Relaxed crystal structures

Lu2NiMnO6 (P21/c), relaxed in r2SCAN+U:
{"group": "P2_1/n", "cell": {"a": 5.146, "b": 5.508, "c": 7.429, "beta": 90.63}, "sites": [["Lu", "4e", 0.978, 0.075, 0.2514], ["Ni", "2b", 0.5, 0, 0], ["Mn", "2c", 0, 0.5, 0], ["O", "4e", 0.1178, 0.4578, 0.2415], ["O", "4e", 0.6986, 0.3157, 0.0557], ["O", "4e", 0.1781, 0.2053, 0.9381]]}

Gd2NiMnO6 (P21/c), relaxed in r2SCAN+U:
{"group": "P2_1/n", "cell": {"a": 5.295, "b": 5.539, "c": 7.569, "beta": 90.24}, "sites": [["Gd", "4e", 0.9843, 0.0633, 0.2508], ["Ni", "2b", 0.5, 0, 0], ["Mn", "2c", 0, 0.5, 0], ["O", "4e", 0.0958, 0.4715, 0.2415], ["O", "4e", 0.7081, 0.3082, 0.0478], ["O", "4e", 0.1885, 0.2116, 0.9487]]}

Lu2NiCrO6 (P21/c), relaxed in r2SCAN+U:
{"group": "P2_1/n", "cell": {"a": 5.136, "b": 5.565, "c": 7.411, "beta": 90.51}, "sites": [["Lu", "4e", 0.977, 0.0766, 0.2506], ["Ni", "2b", 0.5, 0, 0], ["Cr", "2c", 0, 0.5, 0], ["O", "4e", 0.1208, 0.4542, 0.2398], ["O", "4e", 0.6994, 0.3197, 0.0551], ["O", "4e", 0.1794, 0.2007, 0.9338]]}

NiMn2TeO6 (R3), relaxed in r2SCAN+U:
{"group": "R3", "cell": {"a": 5.236, "c": 14.323}, "sites": [["Mn", "3a", 0, 0, 0.36], ["Mn", "3a", 0, 0, 0.6332], ["Ni", "3a", 0, 0, 0.1547], ["Te", "3a", 0, 0, 0.8411], ["O", "9b", 0.335, 0.0393, 0.245], ["O", "9b", 0.7039, 0.9924, 0.7567]]}

NiMnTi2O6 (R3), relaxed in r2SCAN+U:
{"group": "R3", "cell": {"a": 5.125, "c": 13.821}, "sites": [["Ti", "3a", 0, 0, 0], ["Ti", "3a", 0, 0, 0.4948], ["Mn", "3a", 0, 0, 0.2761], ["Ni", "3a", 0, 0, 0.7897], ["O", "9b", 0.0386, 0.3415, 0.0602], ["O", "9b", 0.6539, 0.9434, 0.5582]]}

Lu2NiFeO6 (P21/c), relaxed in r2SCAN+U:
{"group": "P2_1/n", "cell": {"a": 5.154, "b": 5.563, "c": 7.438, "beta": 90.51}, "sites": [["Lu", "4e", 0.9772, 0.0788, 0.2506], ["Ni", "2b", 0.5, 0, 0], ["Fe", "2c", 0, 0.5, 0], ["O", "4e", 0.1194, 0.4592, 0.2483], ["O", "4e", 0.6934, 0.3144, 0.0578], ["O", "4e", 0.1875, 0.1929, 0.9391]]}

NiFe2TaO6 (P1), relaxed in r2SCAN+U:
{"group": "P1", "cell": {"a": 5.121, "b": 5.152, "c": 5.499, "alpha": 116.74, "beta": 90.88, "gamma": 119.73}, "sites": [["Ni", "1a", 0, 0, 0], ["Fe", "1a", 0.21, 0.4259, 0.6225], ["Fe", "1a", 0.4923, 0.983, 0.4822], ["Ta", "1a", 0.7001, 0.4009, 0.0979], ["O", "1a", 0.0778, 0.8737, 0.3009], ["O", "1a", 0.3063, 0.8958, 0.8151], ["O", "1a", 0.421, 0.4871, 0.2984], ["O", "1a", 0.59, 0.5103, 0.8118], ["O", "1a", 0.8143, 0.2284, 0.301], ["O", "1a", 0.9102, 0.2168, 0.8024]]}

NiMnTi2O6 (R3), relaxed in r2SCAN+U:
{"group": "R3", "cell": {"a": 5.096, "c": 14.015}, "sites": [["Ni", "3a", 0, 0, 0], ["Mn", "3a", 0, 0, 0.2896], ["Ti", "3a", 0, 0, 0.5016], ["Ti", "3a", 0, 0, 0.7933], ["O", "9b", 0.0132, 0.3169, 0.4045], ["O", "9b", 0.0505, 0.6993, 0.562]]}
